Relaxed structures from a DFT study of these cases:
- Mn in place of one Ta atom in the top plane of the Ta(110) surface
- Mn in place of one Ta atom 2.2 Å below the Ta(110) surface
- Mn in place of one Ta atom 4.6 Å below the Ta(110) surface

They can include metastable forms, forms that only their symmetry keeps from distorting, and reference structures, such as a clean host or a free molecule. Many lattices were held, and may come from another functional. Learned potentials proposed many of the starting structures, and made any amorphous part.

A slab (1 Mn and 47 Ta atoms), relaxed in rev-vdW-DF2 with the first 16 atoms held:
48
Lattice="8.0841 0 0 -2.6947 7.6218 0 0 0 25.2" pbc="T T F"
Ta 4.042 0 5.5
Ta 6.737 0.953 5.5
Ta 1.347 1.906 5.5
Ta 4.042 2.858 5.5
Ta -1.347 3.811 5.5
Ta 1.347 4.764 5.5
Ta 4.042 5.716 5.5
Ta -1.347 6.669 5.5
Ta 0 0 7.834
Ta 2.695 0.953 7.834
Ta 5.389 1.906 7.834
Ta 0 2.858 7.834
Ta 2.695 3.811 7.834
Ta 5.389 4.764 7.834
Ta 0 5.716 7.834
Ta 2.695 6.669 7.834
Ta 6.734 0.948 10.157
Ta 1.349 1.902 10.153
Ta 4.041 2.857 10.154
Ta 6.734 3.811 10.153
Ta 1.349 4.765 10.158
Ta 4.041 5.715 10.151
Ta -1.348 6.668 10.154
Ta 1.347 7.62 10.151
Ta 2.686 0.953 12.505
Ta 5.384 1.911 12.495
Ta -0.002 2.854 12.471
Ta 2.695 3.798 12.496
Ta 5.393 4.756 12.506
Ta -0.012 5.712 12.496
Ta 2.692 6.666 12.5
Ta -2.688 7.618 12.495
Ta 4.028 0.001 14.836
Ta 6.713 0.918 14.799
Ta 1.363 4.785 14.799
Ta 4.048 5.703 14.836
Ta 1.319 1.917 14.865
Ta 4.038 2.852 14.86
Ta -1.326 3.787 14.864
Ta -1.352 6.663 14.86
Mn -0.007 2.849 16.774
Ta -0.013 0.129 17.057
Ta 2.759 0.896 17.063
Ta 5.516 1.937 17.056
Ta 2.56 3.765 17.056
Ta 5.315 4.805 17.063
Ta 0.003 5.574 17.056
Ta 2.69 6.661 17.069

A slab (1 Mn and 47 Ta atoms), relaxed in rev-vdW-DF2 with the first 16 atoms held:
48
Lattice="8.0841 0 0 -2.6947 7.6218 0 0 0 25.2" pbc="T T F"
Ta 4.042 0 5.5
Ta 6.737 0.953 5.5
Ta 1.347 1.906 5.5
Ta 4.042 2.858 5.5
Ta -1.347 3.811 5.5
Ta 1.347 4.764 5.5
Ta 4.042 5.716 5.5
Ta -1.347 6.669 5.5
Ta 0 0 7.834
Ta 2.695 0.953 7.834
Ta 5.389 1.906 7.834
Ta 0 2.858 7.834
Ta 2.695 3.811 7.834
Ta 5.389 4.764 7.834
Ta 0 5.716 7.834
Ta 2.695 6.669 7.834
Ta 6.739 0.957 10.148
Ta 4.041 2.854 10.148
Ta 1.344 4.761 10.148
Ta 4.042 5.717 10.138
Ta -1.344 6.672 10.148
Ta 4.032 0.008 10.159
Ta 1.348 1.906 10.154
Ta -1.336 3.804 10.159
Ta 2.652 0.984 12.547
Ta 5.39 1.906 12.484
Ta 0.044 2.828 12.547
Ta 2.708 3.83 12.47
Ta 5.398 4.759 12.473
Ta 0 5.717 12.484
Ta 2.687 6.676 12.473
Ta 5.377 7.605 12.47
Ta 6.788 0.973 14.791
Mn 1.348 1.907 14.811
Ta 3.991 2.841 14.791
Ta 6.713 3.829 14.777
Ta 1.347 4.71 14.791
Ta 4.042 5.718 14.796
Ta -1.346 6.724 14.791
Ta 1.372 7.606 14.777
Ta 2.6 1.022 16.879
Ta 0.096 2.792 16.879
Ta 5.39 1.907 16.995
Ta 2.732 3.865 17.042
Ta 5.414 4.748 17.024
Ta 0 5.718 16.995
Ta 2.671 6.688 17.024
Ta 5.353 7.571 17.042

A slab (1 Mn and 47 Ta atoms), relaxed in rev-vdW-DF2 with the first 16 atoms held:
48
Lattice="8.0841 0 0 -2.6947 7.6218 0 0 0 25.2" pbc="T T F"
Ta 4.042 0 5.5
Ta 6.737 0.953 5.5
Ta 1.347 1.906 5.5
Ta 4.042 2.858 5.5
Ta -1.347 3.811 5.5
Ta 1.347 4.764 5.5
Ta 4.042 5.716 5.5
Ta -1.347 6.669 5.5
Ta 0 0 7.834
Ta 2.695 0.953 7.834
Ta 5.389 1.906 7.834
Ta 0 2.858 7.834
Ta 2.695 3.811 7.834
Ta 5.389 4.764 7.834
Ta 0 5.716 7.834
Ta 2.695 6.669 7.834
Ta 1.347 1.904 10.145
Ta -1.339 3.823 10.12
Ta 1.352 4.759 10.137
Ta 4.041 5.715 10.145
Ta -1.353 6.672 10.136
Ta 1.337 7.608 10.12
Ta 6.694 0.981 10.211
Ta 4.083 2.827 10.211
Ta 2.777 0.993 12.448
Mn 5.388 1.904 12.441
Ta -0.084 2.815 12.448
Ta 5.377 4.67 12.448
Ta 2.705 6.76 12.448
Ta 2.65 3.84 12.45
Ta -0.001 5.715 12.457
Ta -2.653 7.59 12.45
Ta 6.7 0.976 14.688
Ta 1.346 1.904 14.75
Ta 4.076 2.831 14.687
Ta 4.041 5.714 14.75
Ta -1.341 3.82 14.775
Ta 1.351 4.758 14.761
Ta -1.354 6.671 14.761
Ta 1.338 7.609 14.775
Ta 8.077 0.002 16.967
Ta 2.695 0.961 16.993
Ta 5.388 1.903 16.98
Ta -0.004 2.845 16.993
Ta 2.699 3.804 16.967
Ta 5.378 4.756 16.993
Ta -0.002 5.714 16.999
Ta 2.703 6.672 16.993
